Relaxed structures: I4/mcm Ni2B(211) on Fm-3m Cu(110)

2 cells of Ni2B(211) on 6 of Cu(110), with [11-3] along [001]; the film is strained by +4.5% and −0.8% in the plane and −1.2% along its normal. The learned potential PET-MAD placed the film on the substrate, for up to three pairs of terminations. DFT then relaxed up to 6 Å on each side of the interface, with the rest of the substrate held and the rest of the film rigid, and the same atoms of each slab alone.

The interface (24 B, 60 Cu and 48 Ni atoms), relaxed in r2SCAN+rVV10:
132
Lattice="0 7.1388 0 -7.5718 -3.5694 0 0 0 36" pbc="T T F"
Cu -6.306 -1.787 6.569
Cu -6.306 1.783 6.569
Cu -3.782 1.783 6.569
Cu -1.258 1.783 6.569
Cu -3.782 5.352 6.569
Cu -1.258 5.352 6.569
Cu -7.568 -0.002 7.704
Cu -5.044 -0.002 7.704
Cu -2.52 -0.002 7.704
Cu -7.568 3.568 7.704
Cu -5.044 3.568 7.704
Cu -2.52 3.568 7.704
Cu -6.305 -1.784 9.001
Cu -6.305 1.785 9.001
Cu -3.781 1.785 9.001
Cu -1.257 1.785 9.001
Cu -3.781 5.354 9.001
Cu -1.257 5.354 9.001
Cu -7.57 0 10.236
Cu -5.046 0 10.236
Cu -2.523 0 10.236
Cu -7.57 3.569 10.236
Cu -5.046 3.569 10.236
Cu -2.523 3.569 10.236
Cu -6.31 -1.785 11.475
Cu -3.786 -1.785 11.475
Cu -6.31 1.785 11.475
Cu -3.786 1.785 11.475
Cu -1.262 1.785 11.475
Cu -1.262 5.354 11.475
Cu -5.049 -0.018 12.726
Cu -2.516 -0.011 12.733
Cu -5.049 3.584 12.718
Cu -2.52 3.582 12.744
Cu -0.005 3.568 12.75
Cu -0.003 7.136 12.751
Cu -3.785 1.782 13.931
Cu -6.334 -1.785 14.007
Cu -6.299 1.777 13.968
Cu -1.275 1.787 13.996
Cu -1.248 5.348 14.03
Cu -3.773 5.358 14
Cu -5.069 -0.046 15.204
Cu -2.504 -0.017 15.229
Cu -5.045 3.607 15.171
Cu -7.557 3.559 15.263
Cu -2.522 3.59 15.26
Cu -0.009 3.567 15.273
Cu -3.83 1.729 16.328
Cu -6.347 1.799 16.428
Cu -1.128 1.725 16.499
Cu -6.29 -1.802 16.633
Cu -3.771 -1.699 16.605
Cu -1.319 5.404 16.652
Cu -4.916 3.501 17.533
Cu -5.205 0.122 17.65
Cu -2.558 0.274 17.711
Cu -2.515 3.248 17.656
Cu -0.057 3.644 17.773
Cu -7.403 3.437 17.86
B -7.523 1.69 19.212
Ni -0.444 1.711 19.282
B -3.764 3.542 19.284
Ni -5.424 -2.332 19.476
Ni -4.029 -0.22 19.531
Ni -5.552 2.294 19.48
Ni -1.563 -0.634 19.618
Ni -1.682 4.16 19.611
Ni -2.797 1.823 19.848
Ni -6.483 -0.003 19.918
B -7.146 3.539 20.028
B -3.362 5.208 20.084
B -6.836 -1.761 20.98
B -2.963 0.125 21.128
Ni -7.417 1.806 21.23
Ni -3.628 3.575 21.277
Ni -4.848 -1.181 21.541
Ni -0.984 0.652 21.517
Ni -4.77 1.229 21.492
Ni -0.956 3.018 21.507
Ni -5.955 3.621 21.791
Ni -2.171 5.417 21.843
B -6.512 0.074 21.997
B -2.715 1.843 21.983
B -6.204 1.869 22.947
B -2.407 3.654 22.972
Ni -6.797 -1.693 23.108
Ni -3.011 0.107 23.142
Ni -4.204 2.488 23.423
Ni -0.405 4.279 23.43
Ni -4.147 4.849 23.462
Ni -0.363 6.643 23.451
Ni -5.331 0.114 23.751
Ni -1.532 1.906 23.752
B -5.899 3.703 23.924
B -2.113 5.488 23.924
B -5.604 -1.637 24.878
B -1.818 0.147 24.878
Ni -6.189 1.952 25.043
Ni -2.403 3.737 25.043
Ni -7.346 -2.791 25.345
Ni -3.56 -1.006 25.345
Ni -7.311 -0.419 25.358
Ni -3.525 1.366 25.358
Ni -4.703 3.737 25.677
Ni -0.917 5.522 25.677
B -5.311 0.189 25.831
B -1.525 1.974 25.831
B -4.999 1.997 26.816
B -1.213 3.781 26.816
Ni -5.536 -1.569 26.964
Ni -1.751 0.216 26.964
Ni -6.733 0.82 27.301
Ni -2.947 2.605 27.301
Ni -6.681 3.205 27.266
Ni -2.895 4.989 27.266
Ni -4.087 0.256 27.502
Ni -0.301 2.04 27.502
B -4.712 3.778 27.749
B -0.926 5.563 27.749
B -4.364 -1.361 28.926
B -0.578 0.424 28.926
Ni -4.969 2.036 28.896
Ni -1.183 3.821 28.896
Ni -6.135 -2.663 29.212
Ni -2.349 -0.878 29.212
Ni -5.99 -0.259 29.269
Ni -2.204 1.526 29.269
Ni -7.403 2.216 29.366
Ni -3.617 4.001 29.366
B -3.957 0.375 29.481
B -0.171 2.16 29.481

The strained slab of I4/mcm Ni2B(211) alone (24 B and 48 Ni atoms), relaxed in r2SCAN+rVV10:
72
Lattice="0 7.1388 0 -7.5718 -3.5694 0 0 0 24" pbc="T T F"
B -7.504 1.682 6.926
B -3.718 3.466 6.926
Ni -4.077 -0.184 7.034
Ni -0.291 1.601 7.034
Ni -5.462 2.292 7.132
Ni -1.675 4.077 7.132
Ni -5.35 -2.438 7.187
Ni -1.565 -0.653 7.187
Ni -6.528 0.007 7.518
Ni -2.742 1.791 7.518
B -7.108 3.398 7.457
B -3.321 5.182 7.454
B -6.793 -1.745 8.659
B -3.006 0.041 8.659
Ni -7.392 1.788 8.893
Ni -3.605 3.573 8.893
Ni -4.816 -1.163 9.121
Ni -1.028 0.621 9.121
Ni -4.755 1.222 9.096
Ni -0.97 3.007 9.096
Ni -5.952 3.619 9.414
Ni -2.166 5.404 9.414
B -6.501 0.039 9.592
B -2.715 1.823 9.591
B -6.179 1.873 10.577
B -2.393 3.658 10.577
Ni -6.796 -1.701 10.724
Ni -3.01 0.084 10.724
Ni -4.188 2.477 11.039
Ni -0.401 4.262 11.039
Ni -4.138 4.847 11.054
Ni -0.352 6.632 11.055
Ni -5.321 0.104 11.352
Ni -1.535 1.889 11.352
B -5.884 3.689 11.526
B -2.098 5.474 11.526
B -5.588 -1.651 12.48
B -1.803 0.133 12.48
Ni -6.173 1.938 12.645
Ni -2.387 3.723 12.645
Ni -7.331 -2.805 12.947
Ni -3.545 -1.02 12.947
Ni -7.295 -0.433 12.96
Ni -3.509 1.352 12.96
Ni -4.687 3.723 13.279
Ni -0.901 5.508 13.279
B -5.295 0.175 13.433
B -1.509 1.96 13.433
B -4.984 1.983 14.418
B -1.198 3.768 14.418
Ni -5.521 -1.583 14.566
Ni -1.735 0.202 14.566
Ni -6.718 0.806 14.903
Ni -2.932 2.591 14.903
Ni -6.665 3.191 14.868
Ni -2.879 4.976 14.868
Ni -4.072 0.242 15.104
Ni -0.286 2.026 15.104
B -4.697 3.764 15.351
B -0.911 5.549 15.351
B -4.348 -1.375 16.528
B -0.562 0.41 16.528
Ni -4.954 2.022 16.498
Ni -1.168 3.807 16.498
Ni -6.12 -2.677 16.814
Ni -2.334 -0.892 16.814
Ni -5.975 -0.272 16.871
Ni -2.189 1.512 16.871
Ni -7.387 2.202 16.968
Ni -3.602 3.987 16.968
B -3.941 0.361 17.083
B -0.156 2.146 17.083
